Relaxed structures: Fm-3m KCl(100) on Fm-3m LiH(100)

4 cells of KCl(100) on 9 of LiH(100), with [01-1] along [011]; the film is strained by −4.1% and −4.1% in the plane and +0.8% along its normal. The learned potential PET-MAD placed the film on the substrate, for up to three pairs of terminations. DFT then relaxed up to 6 Å on each side of the interface, with the rest of the substrate held and the rest of the film rigid, and the same atoms of each slab alone.

The interface (24 Cl, 81 H, 24 K and 81 Li atoms), relaxed in r2SCAN+rVV10:
210
Lattice="8.4661 0 0 0 8.4661 0 0 0 48" pbc="T T F"
H 1.411 1.412 6.778
H 4.234 1.412 6.778
H 7.056 1.412 6.778
Li 2.821 2.821 6.841
Li 5.643 2.821 6.841
Li 8.465 2.821 6.841
H 1.411 4.234 6.778
H 4.234 4.234 6.778
H 7.056 4.234 6.778
Li 2.821 5.643 6.841
Li 5.643 5.643 6.841
Li 8.465 5.643 6.841
H 1.411 7.056 6.778
H 4.234 7.056 6.778
H 7.056 7.056 6.778
Li 2.821 8.465 6.841
Li 5.643 8.465 6.841
Li 8.465 8.465 6.841
H 0.001 0.001 8.764
H 2.823 0.001 8.764
H 5.645 0.001 8.764
Li 1.409 1.412 8.761
Li 4.231 1.412 8.761
Li 7.053 1.412 8.761
H 0.001 2.823 8.764
H 2.823 2.823 8.764
H 5.645 2.823 8.764
Li 1.409 4.234 8.761
Li 4.231 4.234 8.761
Li 7.053 4.234 8.761
H 0.001 5.645 8.764
H 2.823 5.645 8.764
H 5.645 5.645 8.764
Li 1.409 7.056 8.761
Li 4.231 7.056 8.761
Li 7.053 7.056 8.761
Li 0 0 10.743
Li 2.822 0 10.743
Li 5.644 0 10.743
H 1.411 1.411 10.743
H 4.233 1.411 10.743
H 7.055 1.411 10.743
Li 0 2.822 10.743
Li 2.822 2.822 10.743
Li 5.644 2.822 10.743
H 1.411 4.233 10.743
H 4.233 4.233 10.743
H 7.055 4.233 10.743
Li 0 5.644 10.743
Li 2.822 5.644 10.743
Li 5.644 5.644 10.743
H 1.411 7.055 10.743
H 4.233 7.055 10.743
H 7.055 7.055 10.743
H 0 0 12.738
H 2.822 0 12.738
H 5.644 0 12.738
Li 1.411 1.411 12.738
Li 4.233 1.411 12.738
Li 7.055 1.411 12.738
H 0 2.822 12.738
H 2.822 2.822 12.738
H 5.644 2.822 12.738
Li 1.411 4.233 12.738
Li 4.233 4.233 12.738
Li 7.055 4.233 12.738
H 0 5.644 12.738
H 2.822 5.644 12.738
H 5.644 5.644 12.738
Li 1.411 7.055 12.738
Li 4.233 7.055 12.738
Li 7.055 7.055 12.738
Li 0 0 14.734
Li 2.822 0 14.734
Li 5.644 0 14.734
H 1.411 1.411 14.734
H 4.233 1.411 14.734
H 7.055 1.411 14.734
Li 0 2.822 14.734
Li 2.822 2.822 14.734
Li 5.644 2.822 14.734
H 1.411 4.233 14.734
H 4.233 4.233 14.734
H 7.055 4.233 14.734
Li 0 5.644 14.734
Li 2.822 5.644 14.734
Li 5.644 5.644 14.734
H 1.411 7.055 14.734
H 4.233 7.055 14.734
H 7.055 7.055 14.734
H 0 0 16.729
H 2.822 0 16.729
H 5.644 0 16.729
Li 1.411 1.411 16.729
Li 4.233 1.411 16.729
Li 7.055 1.411 16.729
H 0 2.822 16.729
H 2.822 2.822 16.729
H 5.644 2.822 16.729
Li 1.411 4.233 16.729
Li 4.233 4.233 16.729
Li 7.055 4.233 16.729
H 0 5.644 16.729
H 2.822 5.644 16.729
H 5.644 5.644 16.729
Li 1.411 7.055 16.729
Li 4.233 7.055 16.729
Li 7.055 7.055 16.729
Li 0.012 0.012 18.73
Li 2.81 0.012 18.731
Li 5.644 0.012 18.718
H 1.411 1.411 18.733
H 4.226 1.411 18.726
H 7.061 1.411 18.726
Li 0.012 2.81 18.73
Li 2.81 2.81 18.73
Li 5.644 2.81 18.718
H 1.411 4.227 18.726
H 4.225 4.226 18.707
H 7.063 4.226 18.706
Li 0.012 5.645 18.718
Li 2.81 5.645 18.718
Li 5.644 5.645 18.703
H 1.411 7.062 18.726
H 4.225 7.063 18.708
H 7.063 7.063 18.707
H 5.643 5.645 20.602
H 5.643 0.013 20.687
Li 4.201 1.411 20.745
Li 7.085 1.411 20.743
H 5.643 2.809 20.683
Li 1.411 4.204 20.742
Li 4.212 4.213 20.665
Li 7.075 4.213 20.663
H 0.012 5.645 20.684
H 2.809 5.645 20.686
Li 1.411 7.087 20.746
Li 4.211 7.077 20.668
Li 7.076 7.077 20.666
H 0.008 0.008 20.758
H 2.814 0.008 20.758
Li 1.411 1.41 20.836
H 0.008 2.814 20.756
H 2.813 2.814 20.757
Li 5.645 5.642 22.412
Li 5.645 2.871 22.572
H 4.284 4.283 22.6
H 7.005 4.282 22.595
Li 2.869 5.643 22.578
Li 8.417 5.643 22.574
H 4.284 7.004 22.61
H 7.005 7.004 22.605
Li 5.645 8.42 22.579
H 4.288 1.414 22.789
H 7 1.415 22.784
H 1.409 4.287 22.782
H 1.409 7 22.791
Li 2.887 2.891 22.892
Li 8.399 2.89 22.881
Li 2.888 8.401 22.91
Li 8.398 8.402 22.901
H 1.409 1.414 22.962
K 5.626 5.677 25.516
K 5.629 1.441 25.588
Cl 3.49 3.535 25.605
Cl 7.764 3.538 25.608
K 1.395 5.673 25.588
Cl 3.486 7.815 25.6
Cl 7.768 7.813 25.602
K 1.393 1.445 25.792
Cl 5.627 1.445 28.727
Cl 1.395 5.679 28.727
Cl 5.627 5.68 28.686
Cl 1.394 1.447 28.826
K 3.516 3.567 28.754
K 7.739 3.567 28.755
K 3.514 7.792 28.753
K 7.74 7.791 28.754
K 1.394 1.447 31.896
K 5.627 1.447 31.896
Cl 3.511 3.564 31.896
Cl 7.744 3.564 31.896
K 1.394 5.68 31.896
K 5.627 5.68 31.896
Cl 3.511 7.797 31.896
Cl 7.744 7.797 31.896
Cl 1.394 1.447 35.042
Cl 5.627 1.447 35.042
K 3.511 3.564 35.042
K 7.744 3.564 35.042
Cl 1.394 5.68 35.042
Cl 5.627 5.68 35.042
K 3.511 7.797 35.042
K 7.744 7.797 35.042
K 1.401 1.452 38.189
K 5.634 1.452 38.189
Cl 3.516 3.568 38.189
Cl 7.749 3.568 38.189
K 1.401 5.685 38.189
K 5.634 5.685 38.189
Cl 3.516 7.801 38.189
Cl 7.749 7.801 38.189
Cl 1.394 1.45 41.337
Cl 5.627 1.45 41.337
K 3.511 3.566 41.314
K 7.744 3.566 41.314
Cl 1.394 5.683 41.337
Cl 5.627 5.683 41.337
K 3.511 7.799 41.314
K 7.744 7.799 41.314

The strained slab of Fm-3m KCl(100) alone (24 Cl and 24 K atoms), relaxed in r2SCAN+rVV10:
48
Lattice="8.4661 0 0 0 8.4661 0 0 0 28.8" pbc="T T F"
K 1.397 1.464 6.543
K 5.63 1.464 6.543
Cl 3.513 3.58 6.533
Cl 7.746 3.58 6.533
K 1.397 5.697 6.543
K 5.63 5.697 6.543
Cl 3.513 7.813 6.533
Cl 7.746 7.813 6.533
Cl 1.396 1.462 9.68
Cl 5.629 1.462 9.68
K 3.513 3.579 9.681
K 7.746 3.579 9.681
Cl 1.396 5.695 9.68
Cl 5.629 5.695 9.68
K 3.513 7.812 9.681
K 7.746 7.812 9.681
K 1.397 1.462 12.827
K 5.63 1.462 12.827
Cl 3.513 3.579 12.827
Cl 7.746 3.579 12.827
K 1.397 5.695 12.827
K 5.63 5.695 12.827
Cl 3.513 7.812 12.827
Cl 7.746 7.812 12.827
Cl 1.397 1.462 15.973
Cl 5.63 1.462 15.973
K 3.513 3.579 15.973
K 7.746 3.579 15.973
Cl 1.397 5.695 15.973
Cl 5.63 5.695 15.973
K 3.513 7.812 15.973
K 7.746 7.812 15.973
K 1.403 1.467 19.12
K 5.636 1.467 19.12
Cl 3.518 3.583 19.12
Cl 7.751 3.583 19.12
K 1.403 5.7 19.12
K 5.636 5.7 19.12
Cl 3.518 7.816 19.12
Cl 7.751 7.816 19.12
K 3.513 3.581 22.244
K 7.746 3.581 22.244
K 3.513 7.814 22.244
K 7.746 7.814 22.244
Cl 1.396 1.465 22.267
Cl 5.629 1.465 22.267
Cl 1.396 5.698 22.267
Cl 5.629 5.698 22.267
